Relaxed structures from a DFT study of these cases:
- an O vacancy with 2 La in place of 2 Hf beside it near the interface of monoclinic HfO2(001) on amorphous SiO2
- an O vacancy near the interface of monoclinic HfO2(001) on amorphous SiO2

They can include metastable forms and reference structures, such as a clean host or a free molecule. Learned potentials proposed many of the starting structures, and made any amorphous part.

A periodic cell (Hf48La2O177Si39, charge -2), relaxed in HSE06:
266
Lattice="11.4649 0 0 0.1224 11.5557 0 0 0 26.6217" pbc="T T T"
O 10.546 1.788 0.111
O 0.545 4.057 0.061
O 2.901 8.624 0.08
O 7.969 8.813 0.111
O 3.491 11.304 0.085
O 1.201 6.714 0.209
O 6.204 4.148 0.292
O 2.796 2.284 0.47
O 9.653 5.283 0.512
O 0.611 9.286 0.501
O 7.483 0.238 0.607
O 5.488 7.028 0.725
Hf 5.711 11.387 0.717
Hf 3.591 6.777 0.963
Hf 10.026 8.99 0.994
Hf 0.819 2.203 1.242
Hf 7.791 4.465 1.26
Hf 9.145 0.761 1.419
Hf 4.762 3.183 1.383
Hf 0.159 5.565 1.605
Hf 2.428 10.065 1.563
Hf 6.85 7.965 1.702
O 1.24 0.292 1.78
O 8.348 2.66 1.81
O 3.667 4.901 1.755
O 5.903 9.714 1.899
O 10.673 7.338 2.021
O 5.491 1.422 2.331
O 10.15 10.658 2.388
O 0.929 3.75 2.541
O 7.761 6.14 2.458
O 3.309 8.319 2.56
O 10.856 1.707 2.743
O 8.648 8.63 2.73
O 6.319 3.979 2.807
O 3.892 10.916 2.76
O 1.7 6.226 2.85
O 3.524 2.807 3.14
O 10.336 5.084 3.2
O 8.16 0.525 3.268
O 1.259 9.689 3.251
O 5.887 7.54 3.479
Hf 7.181 2.271 3.696
Hf 2.651 4.577 3.719
Hf 9.536 6.942 3.741
Hf 0.362 11.522 3.675
Hf 4.86 9.322 3.776
Hf 3.982 1.028 3.999
Hf 8.685 10.277 4.128
Hf 10.902 3.334 4.176
Hf 6.332 5.652 4.191
Hf 1.805 7.902 4.171
O 1.965 0.693 4.426
O 8.9 2.993 4.502
O 4.348 5.313 4.507
O 6.679 9.985 4.467
O 11.268 7.476 4.628
O 5.868 1.284 4.989
O 10.571 10.544 5.045
O 1.339 3.623 5.088
O 8.233 5.923 5.09
O 3.666 8.233 5.161
O 11.208 1.455 5.347
O 6.651 3.738 5.341
O 4.401 10.706 5.349
O 9.013 8.371 5.383
O 2.116 6.057 5.461
O 3.592 2.092 5.748
O 10.53 4.425 5.907
O 1.385 8.999 5.899
O 8.3 11.304 5.897
O 5.976 6.56 6.04
Hf 1.645 1.688 6.315
Hf 8.519 4.024 6.337
Hf 6.293 10.962 6.321
Hf 10.904 8.582 6.405
Hf 3.959 6.274 6.45
Hf 9.927 0.401 6.739
Hf 5.311 2.674 6.679
Hf 0.823 5.012 6.844
Hf 7.718 7.348 6.792
Hf 3.135 9.621 6.798
O 9.046 2.247 7.144
O 6.771 9.14 7.09
O 4.41 4.454 7.178
O 2.234 11.448 7.157
O 11.481 6.886 7.393
O 6.286 1.055 7.601
O 1.612 3.278 7.681
O 8.599 5.644 7.716
O 10.893 10.248 7.651
O 3.998 7.905 7.75
O 7.026 3.608 7.925
O 4.81 10.501 7.946
O 0.115 1.201 7.954
O 9.399 8.145 8.043
O 2.486 5.787 8.128
O 4.094 2.197 8.276
O 8.804 0.06 8.485
O 11.067 4.627 8.528
O 1.975 9.212 8.502
O 6.697 7.051 8.615
Hf 7.847 1.869 8.895
Hf 5.704 8.836 8.936
Hf 1.127 11.078 8.968
Hf 3.476 3.978 9.088
Hf 10.247 6.437 9.101
Hf 7.134 5.197 9.348
Hf 0.056 2.825 9.354
Hf 9.364 9.837 9.359
Hf 4.633 0.564 9.511
Hf 2.49 7.437 9.483
O 5.137 5.023 9.753
O 7.446 9.472 9.755
O 9.55 2.353 9.895
O 2.863 11.509 9.973
O 11.228 10.131 10.22
O 6.6 0.907 10.27
O 1.829 3.401 10.254
O 8.976 5.322 10.292
O 0.505 6.566 10.307
O 4.367 7.822 10.302
O 0.423 1.004 10.519
O 7.261 3.358 10.481
O 5.276 10.187 10.474
O 4.312 2.569 10.615
O 9.736 7.899 10.74
O 2.945 5.687 10.795
O 1.873 8.685 11.015
O 8.955 10.998 11.122
O 11.073 3.826 11.18
O 6.832 6.273 11.356
Hf 9.062 3.607 11.549
Hf 4.845 6.118 11.503
Hf 7.005 10.568 11.626
Hf 1.208 4.928 11.725
Hf 10.599 0.035 11.8
La 2.476 1.562 11.829
Hf 5.875 2.228 11.799
Hf 11.523 8.242 11.814
La 3.669 9.695 11.971
Hf 8.377 7.146 12.392
O 7.56 8.875 12.439
O 11.023 9.892 12.737
O 9.56 1.688 12.81
O 4.925 4.452 12.752
O 2.488 3.632 12.854
O 1.495 6.955 12.863
O 7.152 0.636 12.98
O 7.481 3.066 12.99
O 9.181 5.019 13.008
O 4.063 7.452 12.98
O 0.613 0.714 13.22
O 10.408 7.11 13.257
O 5.487 10.493 13.264
O 4.668 1.583 13.361
O 0.291 4.802 13.489
Si 8.153 1.739 13.631
Si 3.694 4.168 13.777
Si 2.768 6.962 13.842
Si 10.437 5.562 13.888
Si 5.051 0.23 14.181
O 1.559 10.068 14.338
O 3.128 5.528 14.424
O 7.998 6.941 14.384
Si 0.69 11.461 14.583
O 3.769 11.345 14.902
O 4.057 3.323 15.097
O 2.509 7.82 15.19
O 10.687 11.11 15.186
O 8.135 1.785 15.27
O 5.956 0.493 15.493
O 10.294 5.273 15.492
Si 1.671 9.087 15.639
O 9.011 9.062 15.578
O 1.395 0.653 15.784
Si 8.211 7.649 15.781
O 0.153 8.817 16.098
Si 10.324 9.808 16.092
Si 2.887 11.447 16.236
Si 6.868 1.538 16.285
Si 4.656 3.695 16.532
O 6.782 7.892 16.471
O 6.08 2.917 16.661
O 4.779 5.298 16.719
O 2.481 9.951 16.748
Si 10.213 5.776 17.014
O 9.009 6.843 16.976
O 3.494 0.645 17.449
O 0.138 6.488 17.446
O 3.559 3.238 17.637
O 10.09 10.302 17.594
O 7.252 0.851 17.708
O 4.576 7.828 17.69
Si 6.103 8.39 17.82
Si 4.194 6.258 17.887
O 6.403 9.963 17.891
O 2.615 6.121 18.097
O 10.006 4.639 18.197
Si 3.106 1.9 18.39
O 1.53 1.832 18.714
Si 1.156 6.411 18.686
Si 7.046 11.182 18.728
Si 10.024 10.676 19.141
O 4.955 5.733 19.217
O 6.645 7.758 19.229
O 10.774 0.451 19.383
O 1.175 7.787 19.517
O 8.447 10.85 19.494
O 3.958 1.833 19.743
Si 10.709 4.409 19.666
O 0.64 5.232 19.668
Si 0.41 1.528 19.845
O 5.894 11.458 19.823
O 11.04 2.883 20.044
Si 6.115 6.471 20.047
O 10.701 9.51 20.041
O 7.346 5.473 20.301
O 1.822 10.128 20.44
Si 0.693 8.955 20.492
Si 4.801 0.844 20.685
O 9.777 4.917 20.889
O 1.186 1.005 21.189
O 3.672 0.015 21.535
O 5.846 1.726 21.527
Si 8.312 5.046 21.522
O 5.436 6.833 21.481
Si 2.196 11.24 21.571
O 5.231 4.204 21.982
O 0.593 8.456 22.034
O 7.756 3.619 22.121
Si 6.262 3.019 22.377
Si 5.033 5.705 22.569
O 8.285 6.224 22.651
O 1.724 10.596 23.001
O 3.544 5.818 23.114
Si 0.769 9.309 23.401
O 6.018 5.84 23.84
O 6.093 2.49 23.902
O 10.79 9.784 23.921
Si 7.409 6.616 23.978
O 10.162 0.665 24.333
O 7.122 8.169 24.255
O 11.265 2.944 24.429
O 1.725 4.64 24.365
O 8.305 10.385 24.494
O 3.574 1.408 24.575
Si 3.228 5.155 24.571
O 1.359 8.393 24.589
O 10.736 5.465 24.753
Si 9.833 10.73 24.801
Si 4.838 2.418 24.902
O 4.164 3.874 24.911
Si 0.351 4.321 25.08
Si 11.134 1.565 25.215
O 8.187 6.018 25.261
Si 7.296 9.403 25.316
O 1.169 1.007 25.631
O 3.461 6.198 25.714
O 5.968 10.188 25.724
Si 9.715 6.194 25.769
Si 2.797 1.063 25.966
O 10.175 7.696 26.004
Si 1.403 8.191 26.194
O 5.244 1.822 26.363
O 10.005 10.72 26.409

A periodic cell (Hf48La2O177Si39, charge +2), relaxed in HSE06:
266
Lattice="11.4649 0 0 0.1224 11.5557 0 0 0 26.6217" pbc="T T T"
O 0.557 4.044 0.043
O 10.518 1.797 0.103
O 2.905 8.603 0.106
O 7.964 8.798 0.093
O 3.468 11.286 0.092
O 1.196 6.71 0.219
O 6.166 4.105 0.292
O 2.808 2.258 0.503
O 9.672 5.265 0.522
O 0.616 9.283 0.514
O 7.476 0.22 0.612
Hf 5.713 11.359 0.631
O 5.468 6.968 0.769
Hf 3.557 6.74 0.956
Hf 10.021 8.982 0.96
Hf 0.809 2.198 1.203
Hf 7.772 4.455 1.215
Hf 9.144 0.754 1.388
Hf 4.735 3.148 1.36
Hf 2.425 10.063 1.549
Hf 0.146 5.552 1.567
Hf 6.836 7.967 1.65
O 1.223 0.285 1.796
O 8.322 2.652 1.802
O 3.627 4.854 1.768
O 5.854 9.698 1.878
O 10.655 7.326 2.012
O 5.484 1.422 2.36
O 7.762 6.136 2.439
O 10.146 10.66 2.406
O 0.919 3.744 2.533
O 3.295 8.323 2.581
O 10.842 1.71 2.732
O 8.629 8.638 2.711
O 6.318 3.99 2.803
O 1.692 6.239 2.825
O 3.86 10.921 2.804
O 3.528 2.794 3.214
O 10.342 5.083 3.223
O 8.155 0.521 3.273
O 1.253 9.693 3.275
O 5.909 7.55 3.483
Hf 7.146 2.248 3.647
Hf 0.346 11.511 3.639
Hf 2.632 4.571 3.669
Hf 9.51 6.934 3.684
Hf 4.847 9.306 3.735
Hf 3.976 1.012 4.014
Hf 10.867 3.314 4.124
Hf 6.33 5.654 4.126
Hf 1.779 7.896 4.123
Hf 8.678 10.268 4.08
O 1.95 0.697 4.459
O 8.862 2.999 4.489
O 4.332 5.356 4.459
O 6.666 10 4.456
O 11.24 7.524 4.585
O 5.863 1.267 5.033
O 1.307 3.581 5.097
O 8.215 5.894 5.086
O 10.556 10.508 5.06
O 3.647 8.203 5.161
O 11.165 1.426 5.334
O 6.598 3.725 5.36
O 2.072 6.024 5.41
O 8.961 8.35 5.363
O 4.381 10.656 5.375
O 3.599 2.009 5.887
O 10.496 4.36 5.934
O 8.293 11.272 5.918
O 5.965 6.554 6.029
O 1.384 8.951 5.959
Hf 1.608 1.685 6.273
Hf 8.48 4.02 6.288
Hf 3.951 6.316 6.322
Hf 10.865 8.595 6.329
Hf 6.296 10.931 6.274
Hf 9.918 0.391 6.689
Hf 5.325 2.69 6.681
Hf 0.768 5.009 6.74
Hf 7.697 7.328 6.741
Hf 3.132 9.608 6.76
O 8.994 2.219 7.125
O 4.359 4.471 7.114
O 6.724 9.101 7.106
O 11.353 6.823 7.249
O 2.216 11.425 7.179
O 6.205 1.012 7.67
O 1.65 3.319 7.702
O 8.556 5.636 7.716
O 3.98 7.906 7.746
O 10.907 10.26 7.671
O 0.128 1.252 7.941
O 4.792 10.468 7.949
O 7.013 3.591 7.957
O 2.444 5.855 8.017
O 9.374 8.168 8.012
O 8.828 0.068 8.494
O 4.218 2.337 8.522
O 11.153 4.658 8.608
O 1.992 9.209 8.649
O 6.662 7.024 8.654
Hf 7.917 1.862 8.87
Hf 3.341 4.129 8.907
Hf 5.686 8.792 8.932
Hf 1.106 11.062 8.915
Hf 10.226 6.459 9.014
Hf 4.725 0.531 9.309
Hf 0.137 2.837 9.338
Hf 7.115 5.187 9.342
Hf 9.365 9.824 9.298
Hf 2.439 7.394 9.354
O 7.423 9.513 9.735
O 5.074 4.922 9.787
O 9.623 2.419 9.885
O 0.442 7.039 10.014
O 2.898 11.411 9.953
O 11.247 10.013 10.248
O 6.632 0.872 10.258
O 2.013 3.17 10.292
O 8.975 5.311 10.279
O 4.316 7.761 10.342
O 0.383 0.924 10.484
O 7.325 3.333 10.502
O 5.282 10.27 10.498
O 2.781 5.612 10.615
O 9.511 7.911 10.746
O 4.426 1.604 11.061
O 8.97 10.998 11.078
O 11.274 3.751 11.311
O 6.719 6.195 11.444
Hf 9.212 3.686 11.545
Hf 4.734 5.994 11.514
O 1.927 8.409 11.478
Hf 7.087 10.575 11.573
Hf 11.23 8.347 11.696
Hf 10.55 0.084 11.827
La 2.314 1.267 11.763
Hf 6.155 2.291 11.786
Hf 1.556 4.578 11.911
La 3.848 9.645 12.042
O 5.029 4.037 12.4
Hf 8.231 7.137 12.472
O 1.631 7.455 12.514
O 7.372 8.878 12.48
O 10.88 9.941 12.746
O 7.248 0.801 12.888
O 9.664 1.716 12.859
O 2.534 3.168 13.04
O 7.667 3.196 13.035
O 9.426 5.082 12.966
O 4.233 7.648 13.065
O 5.423 10.941 13.067
O 3.214 5.473 13.165
O 0.604 0.539 13.258
O 10.331 7.304 13.278
O 0.586 5.378 13.415
O 4.802 1.934 13.618
Si 4.041 3.482 13.582
Si 2.896 6.962 13.636
Si 8.262 1.827 13.681
Si 10.57 5.77 13.879
O 1.572 9.803 14.225
Si 5.011 0.417 14.267
O 7.869 6.822 14.392
Si 0.625 11.158 14.553
O 3.68 11.506 14.786
O 4.131 3.93 15.08
O 2.379 7.422 15.07
O 10.623 10.848 15.157
O 8.157 1.779 15.295
O 10.473 5.338 15.431
O 5.984 0.47 15.514
Si 1.738 8.841 15.555
O 9.095 8.751 15.629
O 1.281 0.288 15.82
Si 8.136 7.452 15.846
O 0.262 8.702 16.143
Si 10.347 9.588 16.151
Si 2.869 11.278 16.196
Si 6.89 1.544 16.329
O 6.74 7.841 16.512
O 2.757 9.678 16.492
O 6.065 2.924 16.559
Si 4.69 3.795 16.586
O 4.863 5.328 17.007
Si 10.214 5.65 17.017
O 8.847 6.497 16.957
O 3.43 0.488 17.409
O 3.526 3.094 17.448
O 11.481 6.501 17.538
O 10.081 10.101 17.625
O 7.238 0.869 17.741
O 4.546 7.871 17.761
Si 6.089 8.394 17.87
O 6.442 9.961 17.859
O 10.078 4.439 18.109
O 2.548 6.137 18.057
Si 4.139 6.326 18.066
Si 3.089 1.806 18.313
O 1.525 1.787 18.658
Si 1.1 6.367 18.729
Si 7.061 11.161 18.751
Si 10.04 10.595 19.151
O 10.82 0.361 19.274
O 6.63 7.78 19.278
O 4.785 5.891 19.471
O 8.47 10.834 19.481
O 3.993 1.774 19.623
Si 10.707 4.294 19.635
O 0.636 5.126 19.648
O 1.149 7.716 19.582
Si 0.415 1.45 19.801
O 5.907 11.409 19.836
O 11.022 2.78 20.043
O 10.694 9.465 20.1
Si 6.096 6.535 20.164
O 7.296 5.477 20.305
Si 0.685 8.902 20.543
O 1.83 10.056 20.451
Si 4.792 0.82 20.651
O 9.732 4.859 20.791
O 1.182 0.942 21.144
O 3.663 0.006 21.5
O 5.798 1.744 21.481
Si 8.294 4.998 21.488
O 5.547 6.901 21.645
Si 2.199 11.195 21.558
O 5.24 4.23 21.999
O 7.748 3.567 22.076
O 0.589 8.416 22.082
Si 6.245 3.009 22.351
Si 5.066 5.712 22.637
O 8.301 6.134 22.666
O 1.73 10.582 23.004
O 3.566 5.83 23.148
Si 0.783 9.297 23.421
O 6.074 2.454 23.874
O 6.035 5.773 23.928
Si 7.428 6.554 23.982
O 10.814 9.769 23.97
O 7.161 8.12 24.234
O 10.156 0.657 24.328
O 1.73 4.612 24.343
O 11.243 2.945 24.412
O 8.31 10.37 24.487
O 3.553 1.381 24.575
Si 3.229 5.123 24.57
O 1.385 8.384 24.606
O 10.752 5.471 24.754
Si 9.834 10.725 24.798
Si 4.829 2.386 24.877
O 4.152 3.838 24.936
Si 0.355 4.312 25.052
Si 11.112 1.574 25.2
O 8.191 5.987 25.299
Si 7.308 9.363 25.268
O 1.15 1.047 25.682
O 3.444 6.146 25.742
O 5.973 10.142 25.694
Si 9.725 6.176 25.769
Si 2.79 1.055 25.967
O 10.179 7.682 26.015
Si 1.407 8.186 26.198
O 5.234 1.777 26.349
O 9.989 10.73 26.421

A periodic cell (Hf48La2O177Si39, charge -3, net moment 1 μB), relaxed in HSE06:
266
Lattice="11.4649 0 0 0.1224 11.5557 0 0 0 26.6217" pbc="T T T"
O 10.557 1.78 0.103
O 0.547 4.054 0.055
O 2.902 8.623 0.073
O 7.973 8.811 0.105
O 3.497 11.302 0.072
O 1.199 6.711 0.197
O 6.215 4.151 0.282
O 2.793 2.281 0.456
O 9.658 5.282 0.503
O 0.612 9.285 0.497
O 7.486 0.232 0.605
O 5.488 7.032 0.717
Hf 5.71 11.386 0.729
Hf 3.593 6.778 0.968
Hf 10.029 8.989 0.996
Hf 0.824 2.2 1.243
Hf 7.799 4.461 1.258
Hf 9.149 0.758 1.419
Hf 4.775 3.186 1.385
Hf 0.166 5.563 1.605
Hf 2.433 10.065 1.56
O 3.677 4.899 1.742
Hf 6.856 7.958 1.701
O 1.246 0.291 1.769
O 8.357 2.655 1.799
O 5.916 9.71 1.893
O 10.679 7.336 2.012
O 5.499 1.418 2.323
O 7.766 6.136 2.449
O 10.158 10.653 2.38
O 0.937 3.748 2.535
O 3.317 8.32 2.548
O 10.862 1.703 2.736
O 8.655 8.625 2.724
O 3.908 10.919 2.738
O 6.325 3.973 2.797
O 1.713 6.226 2.834
O 3.534 2.808 3.132
O 10.344 5.082 3.191
O 1.269 9.691 3.244
O 8.17 0.523 3.264
O 5.891 7.538 3.471
Hf 7.191 2.271 3.697
Hf 2.656 4.577 3.72
Hf 9.544 6.942 3.743
Hf 0.368 11.523 3.676
Hf 4.867 9.323 3.772
Hf 3.99 1.026 4
Hf 8.693 10.273 4.135
Hf 10.911 3.332 4.179
Hf 6.341 5.649 4.194
Hf 1.811 7.9 4.173
O 1.973 0.693 4.41
O 8.908 2.994 4.489
O 4.356 5.308 4.495
O 6.687 9.981 4.458
O 11.275 7.472 4.621
O 5.879 1.287 4.979
O 10.582 10.545 5.04
O 1.35 3.624 5.079
O 8.244 5.924 5.08
O 3.672 8.239 5.145
O 11.218 1.454 5.34
O 6.663 3.741 5.33
O 4.408 10.713 5.328
O 2.125 6.056 5.446
O 9.024 8.372 5.375
O 3.6 2.088 5.74
O 10.538 4.424 5.896
O 1.389 8.991 5.891
O 8.309 11.297 5.894
O 5.984 6.558 6.029
Hf 1.652 1.681 6.319
Hf 8.527 4.022 6.339
Hf 6.297 10.957 6.322
Hf 10.91 8.577 6.414
Hf 3.964 6.271 6.451
Hf 5.32 2.676 6.68
Hf 9.938 0.396 6.75
Hf 7.725 7.347 6.799
Hf 3.14 9.622 6.799
Hf 0.834 5.008 6.851
O 9.051 2.241 7.125
O 6.784 9.138 7.08
O 2.228 11.44 7.137
O 4.422 4.457 7.17
O 11.488 6.882 7.387
O 6.296 1.051 7.588
O 1.618 3.268 7.668
O 8.603 5.636 7.706
O 4.006 7.904 7.726
O 10.9 10.239 7.653
O 7.03 3.605 7.915
O 4.818 10.495 7.919
O 0.123 1.194 7.953
O 9.406 8.138 8.04
O 2.491 5.78 8.113
O 4.112 2.204 8.266
O 8.817 0.059 8.483
O 11.07 4.619 8.513
O 1.989 9.212 8.492
O 6.704 7.046 8.605
Hf 7.854 1.871 8.895
Hf 5.705 8.836 8.938
Hf 1.143 11.073 8.988
Hf 3.486 3.967 9.103
Hf 10.251 6.428 9.107
Hf 0.065 2.821 9.361
Hf 7.13 5.193 9.355
Hf 9.368 9.835 9.376
Hf 4.65 0.57 9.511
Hf 2.506 7.43 9.488
O 7.453 9.463 9.747
O 5.139 5.011 9.758
O 9.551 2.372 9.868
O 2.883 11.545 9.911
O 1.825 3.431 10.234
O 11.241 10.105 10.236
O 6.635 0.902 10.256
O 8.978 5.319 10.281
O 0.495 6.543 10.31
O 4.387 7.79 10.261
O 5.28 10.192 10.449
O 0.408 0.997 10.522
O 7.261 3.352 10.476
O 4.309 2.554 10.615
O 9.736 7.896 10.736
O 2.945 5.694 10.798
O 1.874 8.646 10.996
O 8.967 10.988 11.129
O 11.07 3.817 11.178
O 6.834 6.271 11.346
Hf 9.056 3.595 11.548
Hf 4.841 6.133 11.513
Hf 6.986 10.584 11.622
Hf 1.21 4.915 11.724
Hf 10.619 0.011 11.83
Hf 5.858 2.199 11.804
Hf 11.531 8.246 11.811
La 2.454 1.5 11.874
La 3.643 9.739 12.004
Hf 8.371 7.157 12.382
O 7.558 8.879 12.43
O 9.535 1.713 12.773
O 4.899 4.488 12.777
O 11.007 9.867 12.772
O 2.474 3.636 12.869
O 1.481 6.965 12.882
O 7.16 0.636 12.977
O 7.453 3.074 12.994
O 9.163 5.017 12.997
O 4.058 7.415 13
O 0.495 0.801 13.303
O 10.392 7.108 13.256
O 5.5 10.485 13.286
O 4.649 1.56 13.379
O 0.275 4.8 13.484
Si 8.144 1.752 13.618
Si 3.666 4.189 13.79
Si 10.42 5.559 13.873
Si 2.755 6.964 13.859
Si 5.028 0.209 14.201
O 7.982 6.938 14.383
O 1.528 10.11 14.393
O 3.08 5.529 14.47
Si 0.678 11.509 14.634
O 3.811 11.281 15.007
O 4.061 3.334 15.099
O 2.506 7.852 15.196
O 8.148 1.802 15.263
O 10.691 11.129 15.275
O 5.969 0.511 15.488
O 10.266 5.255 15.48
O 8.998 9.068 15.565
Si 1.644 9.099 15.658
O 1.423 0.69 15.819
Si 8.207 7.652 15.771
O 0.128 8.787 16.109
Si 10.312 9.792 16.11
Si 6.879 1.554 16.271
Si 2.88 11.432 16.29
Si 4.664 3.703 16.528
O 6.785 7.894 16.483
O 6.092 2.934 16.662
O 4.78 5.307 16.731
O 2.421 9.95 16.807
Si 10.203 5.766 16.995
O 9.014 6.851 16.969
O 0.143 6.451 17.423
O 3.479 0.624 17.52
O 3.573 3.238 17.638
O 10.046 10.22 17.632
O 7.263 0.868 17.701
O 4.58 7.841 17.703
Si 6.109 8.401 17.826
Si 4.194 6.27 17.891
O 6.413 9.972 17.903
O 2.615 6.139 18.117
O 9.987 4.639 18.193
Si 3.102 1.918 18.406
O 1.522 1.883 18.722
Si 1.141 6.403 18.676
Si 7.044 11.209 18.723
O 4.95 5.745 19.226
O 6.646 7.768 19.239
Si 10.008 10.677 19.152
O 10.782 0.45 19.332
O 1.111 7.782 19.505
O 8.437 10.889 19.516
Si 10.695 4.405 19.657
O 0.634 5.216 19.658
Si 0.396 1.533 19.829
O 3.939 1.876 19.775
O 5.879 11.494 19.805
O 11.005 2.875 20.047
Si 6.113 6.48 20.051
O 10.68 9.541 20.097
O 7.341 5.476 20.3
O 1.819 10.109 20.434
Si 0.673 8.951 20.497
Si 4.788 0.863 20.684
O 9.773 4.925 20.885
O 1.165 0.99 21.17
O 3.66 0.014 21.52
O 5.837 1.725 21.544
Si 8.309 5.051 21.519
O 5.439 6.84 21.489
Si 2.186 11.233 21.556
O 5.233 4.209 21.984
O 0.598 8.441 22.036
O 7.756 3.621 22.116
Si 6.262 3.023 22.382
Si 5.034 5.709 22.573
O 8.281 6.229 22.648
O 1.718 10.593 22.989
O 3.543 5.822 23.113
Si 0.767 9.306 23.398
O 6.019 5.841 23.843
O 6.103 2.502 23.909
O 10.787 9.781 23.909
Si 7.409 6.621 23.979
O 10.164 0.662 24.325
O 7.12 8.174 24.252
O 11.271 2.939 24.423
O 1.725 4.641 24.36
O 8.305 10.385 24.488
O 3.584 1.411 24.569
Si 3.227 5.158 24.572
O 1.361 8.396 24.586
O 10.736 5.459 24.744
Si 9.833 10.728 24.796
Si 4.842 2.423 24.906
O 4.165 3.877 24.904
Si 0.352 4.318 25.077
Si 11.142 1.557 25.208
O 8.192 6.021 25.255
Si 7.295 9.407 25.317
O 1.176 0.991 25.605
O 3.461 6.202 25.711
O 5.969 10.191 25.721
Si 9.721 6.194 25.765
Si 2.8 1.06 25.956
O 10.179 7.697 25.994
Si 1.405 8.19 26.192
O 5.248 1.827 26.363
O 10.009 10.716 26.401
